Relaxed structures from a DFT study of the aqueous cleavage of the Zr-O bond of Zr(OH)3-OZr(OH)3 (a cluster model of ZrO2) by F⁻; 3 further explicit waters

They can include metastable forms and fragments. Learned potentials proposed many of the starting structures.

The reactants' complex (1 F, 12 H, 10 O and 2 Zr atoms, charge -1, singlet), relaxed in B3LYP-D4 in a continuum of water:
25
pbc="F F F"
O 1.507 0.841 2.367
Zr 0.103 1.778 1.25
O 0.151 3.581 0.33
O 1.646 1.226 -0.384
O -1.193 0.521 0.44
Zr -1.419 -1.246 -0.389
O -3.017 -0.829 -1.548
O 0.4 -2.12 0.712
O -0.174 -1.583 -1.987
F 2.588 -0.96 0.54
O 0.653 0.823 -2.875
O -2.394 -2.58 0.786
O -0.946 2.449 2.854
H 2.039 0.158 1.91
H 0.929 3.981 -0.085
H 1.298 1.148 -1.31
H -3.496 -1.398 -2.166
H 1.318 -1.664 0.635
H 0.609 -2.146 -1.903
H 0.27 -2.323 1.651
H -0.139 1.356 -3.041
H 2.08 0.35 -0.154
H -1.946 -3.226 1.35
H 0.309 -0.08 -2.628
H -1.178 1.943 3.645

The products' complex (1 F, 12 H, 10 O and 2 Zr atoms, charge -1, singlet), relaxed in B3LYP-D4 in a continuum of water:
25
pbc="F F F"
O 1.676 -1.166 0.186
Zr 2.31 0.767 -0.365
O 1.286 0.533 -2.117
O 1.177 1.449 1.231
O 4.227 0.083 -0.153
Zr -2.477 -0.548 0.058
O -3.5 -1.797 -1.179
O -1.357 0.433 -1.255
O -1.166 0.453 1.682
F -2.975 -1.663 1.693
O -0.723 -2.06 0.04
O -3.901 0.872 0.332
O 3.034 2.591 -0.76
H 2.211 -1.78 0.707
H 1.36 1.209 -2.807
H 1.181 2.402 1.4
H -3.283 -1.912 -2.115
H -0.793 -2.791 0.672
H -1.119 0.006 2.54
H -0.438 0.479 -1.6
H 0.239 -1.71 0.106
H -0.245 0.843 1.504
H -4.673 0.793 0.909
H 4.351 -0.855 0.051
H 3.6 3.369 -0.759

An intermediate (1 F, 12 H, 10 O and 2 Zr atoms, charge -1, singlet), relaxed in B3LYP-D4 in a continuum of water:
25
pbc="F F F"
O 1.197 1.672 2.448
Zr 1.445 1.223 0.477
O 3.416 1.721 0.368
O 1.616 0.858 -1.797
O 0.891 -0.628 0.524
Zr -0.624 -1.761 -0.281
O 0.228 -3.577 -0.004
O 0.252 -1.265 -2.148
O -1.8 0.304 -0.524
F -1.568 -1.704 1.56
O -1.168 0.409 3.261
O -2.318 -2.43 -1.217
O -0.151 2.38 -0.157
H 1.336 2.528 2.876
H 3.997 1.426 -0.347
H 1.053 0.034 -2.052
H -0.182 -4.422 -0.234
H -0.249 -1.38 -2.967
H -2.282 0.387 -1.36
H 1.382 1.572 -2.408
H -1.283 -0.337 2.635
H -1.266 1.145 -0.424
H -3.058 -2.021 -1.682
H -0.333 0.851 2.983
H -0.531 3.014 0.468

An intermediate (1 F, 12 H, 10 O and 2 Zr atoms, charge -1, singlet), relaxed in B3LYP-D4 in a continuum of water:
25
pbc="F F F"
O -3.439 -2.014 -0.914
Zr -1.613 -1.535 -0.3
O -0.622 -1.986 -1.98
O -1.625 -2.877 1.227
O 0.309 -0.842 0.527
Zr 1.904 0.482 -0.182
O 0.054 1.668 -0.979
O 1.59 1.396 1.649
O 2.912 2.016 -1.037
F 1.694 -0.584 -1.939
O -1.071 1.554 2.35
O 3.494 -0.616 0.391
O -2.087 0.478 -0.032
H -4.396 -2.034 -1.012
H 0.261 -1.567 -2.077
H -0.807 -3.067 1.708
H -0.83 1.292 -0.681
H 2.066 2.211 1.863
H 2.558 2.837 -1.402
H -1.494 1.18 1.546
H -0.106 1.522 2.139
H 0.277 -0.823 1.496
H 3.948 -1.293 -0.13
H -0.01 1.815 -1.934
H -2.967 0.784 -0.297
